Relaxed structures from a DFT study of these cases:
- an inhibitor layer of aniline (bound by aniline → C6H6N* + H*) on bare RuO2(110)
- a full inhibitor layer of aniline (bound by aniline → C6H6N* + H*) on bare RuO2(110)

They can include metastable forms and reference structures, such as a clean host or a free molecule. Learned potentials proposed many of the starting structures, and made any amorphous part.

A slab (72 O and 36 Ru atoms, net moment 10.2 μB), relaxed in r2SCAN+rVV10 with the first 36 atoms held:
108
Lattice="11.253 0 0 -4.1649 10.4539 0 0 0 27.5" pbc="T T F"
O 0 0 6
O 8.683 1.742 6
O 6.114 3.484 6
O 3.544 5.227 6
O 0.975 6.969 6
O -1.594 8.711 6
O 2.367 0.725 7.229
Ru 4.341 0.871 7.229
Ru 9.967 0.871 7.229
O 6.316 1.017 7.229
O -0.202 2.467 7.229
Ru 1.772 2.613 7.229
Ru 7.398 2.613 7.229
O 3.746 2.759 7.229
O 8.481 4.21 7.229
Ru -0.797 4.356 7.229
Ru 4.829 4.356 7.229
O 1.177 4.501 7.229
O 5.911 5.952 7.229
Ru 2.26 6.098 7.229
Ru 7.886 6.098 7.229
O -1.392 6.244 7.229
O 3.342 7.694 7.229
Ru -0.31 7.84 7.229
Ru 5.316 7.84 7.229
O 7.29 7.986 7.229
O 0.773 9.436 7.229
Ru -2.879 9.582 7.229
Ru 2.747 9.582 7.229
O 4.721 9.728 7.229
O 0 0 8.457
O 8.683 1.742 8.457
O 6.114 3.484 8.457
O 3.544 5.227 8.457
O 0.975 6.969 8.457
O -1.594 8.711 8.457
O 4.342 0.871 9.101
O 1.772 2.613 9.101
O -0.797 4.356 9.101
O 7.886 6.098 9.101
O 5.316 7.84 9.101
O 2.747 9.583 9.101
Ru 5.627 0 10.326
Ru 3.057 1.742 10.326
Ru 0.487 3.484 10.326
Ru -2.082 5.227 10.326
Ru 6.601 6.969 10.326
Ru 4.032 8.712 10.326
Ru 0 0 10.417
O 1.975 0.146 10.38
O 6.709 1.596 10.38
Ru 8.683 1.742 10.417
O -0.595 1.888 10.38
O 4.139 3.339 10.38
Ru 6.114 3.485 10.417
O 8.088 3.631 10.38
O 1.57 5.081 10.38
Ru 3.544 5.227 10.417
O 5.519 5.373 10.38
O -1 6.823 10.38
Ru 0.975 6.969 10.417
O 2.949 7.115 10.38
O 7.684 8.566 10.38
Ru -1.595 8.711 10.417
O 0.38 8.857 10.38
O 5.114 10.308 10.38
O 4.342 0.871 11.566
O 1.772 2.613 11.566
O -0.798 4.355 11.566
O 7.886 6.098 11.566
O 5.316 7.84 11.566
O 2.747 9.583 11.566
O 0 0 12.342
O 8.683 1.742 12.343
O 6.114 3.485 12.342
O 3.544 5.227 12.343
O 0.975 6.969 12.342
O -1.595 8.711 12.343
Ru 4.342 0.871 13.418
Ru 1.772 2.613 13.418
Ru -0.797 4.355 13.418
Ru 7.886 6.098 13.418
Ru 5.316 7.84 13.418
Ru 2.747 9.583 13.418
O 2.38 0.744 13.613
O 6.303 0.998 13.614
O -0.189 2.486 13.613
O 3.734 2.74 13.613
O 8.494 4.229 13.614
O 1.164 4.482 13.614
O 5.925 5.971 13.613
O -1.405 6.225 13.614
O 3.355 7.714 13.613
O 7.278 7.967 13.614
O 0.785 9.456 13.614
O 4.709 9.709 13.613
Ru 9.969 0.87 13.662
Ru 7.398 2.614 13.663
Ru 4.829 4.355 13.663
Ru 2.259 6.098 13.663
Ru -0.31 7.84 13.663
Ru -2.88 9.583 13.663
O 0.001 0 14.776
O 8.682 1.743 14.774
O 6.113 3.485 14.778
O 3.545 5.227 14.775
O 0.975 6.969 14.777
O -1.594 8.711 14.775

A slab (6 C, 7 H, 1 N, 72 O and 36 Ru atoms, net moment 9.5 μB), relaxed in r2SCAN+rVV10 with the first 36 atoms held:
122
Lattice="11.253 0 0 -4.1649 10.4539 0 0 0 27.5" pbc="T T F"
O 0 0 6
O 8.683 1.742 6
O 6.114 3.484 6
O 3.544 5.227 6
O 0.975 6.969 6
O -1.594 8.711 6
O 2.367 0.725 7.229
Ru 4.341 0.871 7.229
Ru 9.967 0.871 7.229
O 6.316 1.017 7.229
O -0.202 2.467 7.229
Ru 1.772 2.613 7.229
Ru 7.398 2.613 7.229
O 3.746 2.759 7.229
O 8.481 4.21 7.229
Ru -0.797 4.356 7.229
Ru 4.829 4.356 7.229
O 1.177 4.501 7.229
O 5.911 5.952 7.229
Ru 2.26 6.098 7.229
Ru 7.886 6.098 7.229
O -1.392 6.244 7.229
O 3.342 7.694 7.229
Ru -0.31 7.84 7.229
Ru 5.316 7.84 7.229
O 7.29 7.986 7.229
O 0.773 9.436 7.229
Ru -2.879 9.582 7.229
Ru 2.747 9.582 7.229
O 4.721 9.728 7.229
O 0 0 8.457
O 8.683 1.742 8.457
O 6.114 3.484 8.457
O 3.544 5.227 8.457
O 0.975 6.969 8.457
O -1.594 8.711 8.457
O 4.338 0.866 9.101
O 1.773 2.615 9.1
O -0.795 4.358 9.1
O 7.886 6.099 9.101
O 5.312 7.84 9.108
O 2.748 9.579 9.106
Ru 3.058 1.741 10.321
Ru 0.489 3.486 10.327
Ru -2.082 5.229 10.323
Ru 6.593 6.974 10.331
Ru 1.476 10.443 10.333
Ru 11.25 0.003 10.41
O 1.973 0.147 10.378
O 6.71 1.593 10.369
Ru 8.682 1.744 10.41
O -0.596 1.892 10.375
O 4.143 3.334 10.374
Ru 6.117 3.481 10.411
O 8.09 3.632 10.371
O 1.572 5.079 10.384
Ru 3.547 5.223 10.411
O 5.522 5.37 10.38
O -1.003 6.824 10.38
Ru 0.973 6.968 10.425
O 2.95 7.114 10.39
O 7.68 8.568 10.378
Ru -1.597 8.712 10.411
Ru 4.024 8.716 10.351
O 0.379 8.856 10.384
O 5.11 10.309 10.378
O 4.346 0.865 11.556
O 1.773 2.614 11.57
O -0.797 4.356 11.569
O 7.884 6.1 11.563
O 5.324 7.833 11.579
O 2.73 9.586 11.591
O -0.006 0.016 12.331
O 8.675 1.752 12.334
O 6.128 3.465 12.339
O 3.566 5.19 12.341
O 0.952 6.954 12.344
O -1.613 8.723 12.347
Ru 4.34 0.858 13.405
Ru 1.772 2.611 13.423
Ru -0.798 4.352 13.419
Ru 7.889 6.097 13.415
O 3.334 7.672 13.476
Ru 5.309 7.837 13.484
Ru 2.751 9.551 13.543
O 4.718 9.707 13.509
O 2.374 0.744 13.62
Ru 9.955 0.864 13.639
O 6.291 0.986 13.642
O -0.192 2.488 13.634
O 3.742 2.724 13.623
O 8.498 4.227 13.628
O 1.169 4.492 13.623
O 5.936 5.956 13.626
Ru 2.289 6.073 13.574
O -1.398 6.232 13.621
Ru -0.346 7.863 13.602
O 7.276 7.965 13.605
O 0.761 9.438 13.596
Ru 7.396 2.6 13.67
Ru 4.856 4.332 13.674
Ru -2.907 9.588 13.671
O 11.23 0.01 14.778
O 8.675 1.731 14.789
O 6.134 3.471 14.812
O 3.584 5.194 14.753
O -1.641 8.737 14.765
O 0.998 6.996 14.897
H 4.21 7.066 15.512
H 1.438 7.642 15.472
N 2.973 9.514 15.556
C 4.803 7.909 15.866
H 2.629 10.382 15.96
C 4.151 9.152 16.153
H 6.471 6.632 16.285
C 6.034 7.608 16.475
C 4.785 10.024 17.061
H 8.481 0.522 17.28
C 6.663 8.509 17.307
C 6.012 9.711 17.608
H 7.632 8.287 17.734
H 6.488 10.424 18.271
